Relaxed crystal structures

CdIn2SnSe4 (I-42m), relaxed in r2SCAN+rVV10:
{"group": "I-42m", "cell": {"a": 8.016, "c": 6.799}, "sites": [["In", "4c", 0, 0.5, 0], ["Cd", "2a", 0, 0, 0], ["Sn", "2b", 0, 0, 0.5], ["Se", "8i", 0.1759, 0.1759, 0.2652]]}

K2CdSiTe4 (I-42m), relaxed in r2SCAN+rVV10:
{"group": "I-42m", "cell": {"a": 8.511, "c": 7.175}, "sites": [["K", "4c", 0, 0.5, 0], ["Cd", "2a", 0, 0, 0], ["Si", "2b", 0, 0, 0.5], ["Te", "8i", 0.1673, 0.1673, 0.2828]]}

CdAl2SiAs4 (I-42m), relaxed in PBE:
{"group": "I-42m", "cell": {"a": 5.842, "c": 11.262}, "sites": [["Cd", "2a", 0, 0, 0], ["Si", "2b", 0, 0, 0.5], ["Al", "4d", 0, 0.5, 0.25], ["As", "8i", 0.2696, 0.2696, 0.1274]]}

CdBe3Te4 (I-42m), relaxed in PBE:
{"group": "I-42m", "cell": {"a": 5.918, "c": 11.71}, "sites": [["Cd", "2a", 0, 0, 0], ["Be", "2b", 0, 0, 0.5], ["Be", "4d", 0, 0.5, 0.25], ["Te", "8i", 0.275, 0.275, 0.1351]]}

CdAl2SiAs4 (I-42m), relaxed in r2SCAN+rVV10:
{"group": "I-42m", "cell": {"a": 5.772, "c": 11.112}, "sites": [["Cd", "2a", 0, 0, 0], ["Si", "2b", 0, 0, 0.5], ["Al", "4d", 0, 0.5, 0.25], ["As", "8i", 0.2701, 0.2701, 0.1275]]}

CdZnSi2As4 (I-42m), relaxed in PBE:
{"group": "I-42m", "cell": {"a": 5.635, "c": 11.831}, "sites": [["Cd", "2a", 0, 0, 0], ["Zn", "2b", 0, 0, 0.5], ["Si", "4d", 0, 0.5, 0.25], ["As", "8i", 0.2618, 0.2618, 0.1324]]}

MgCdBe2Te4 (I-42m), relaxed in r2SCAN+rVV10:
{"group": "I-42m", "cell": {"a": 5.959, "c": 12.533}, "sites": [["Cd", "2a", 0, 0, 0], ["Mg", "2b", 0, 0, 0.5], ["Be", "4d", 0, 0.5, 0.25], ["Te", "8i", 0.2535, 0.2535, 0.1437]]}

CdZnBe2Te4 (I-42m), relaxed in r2SCAN+rVV10:
{"group": "I-42m", "cell": {"a": 5.936, "c": 12.089}, "sites": [["Cd", "2a", 0, 0, 0], ["Zn", "2b", 0, 0, 0.5], ["Be", "4d", 0, 0.5, 0.25], ["Te", "8i", 0.2615, 0.2615, 0.14]]}

CdZn2BeTe4 (I-42m), relaxed in r2SCANh:
{"group": "I-42m", "cell": {"a": 6.138, "c": 12.018}, "sites": [["Cd", "2a", 0, 0, 0], ["Be", "2b", 0, 0, 0.5], ["Zn", "4d", 0, 0.5, 0.25], ["Te", "8i", 0.2748, 0.2748, 0.1243]]}
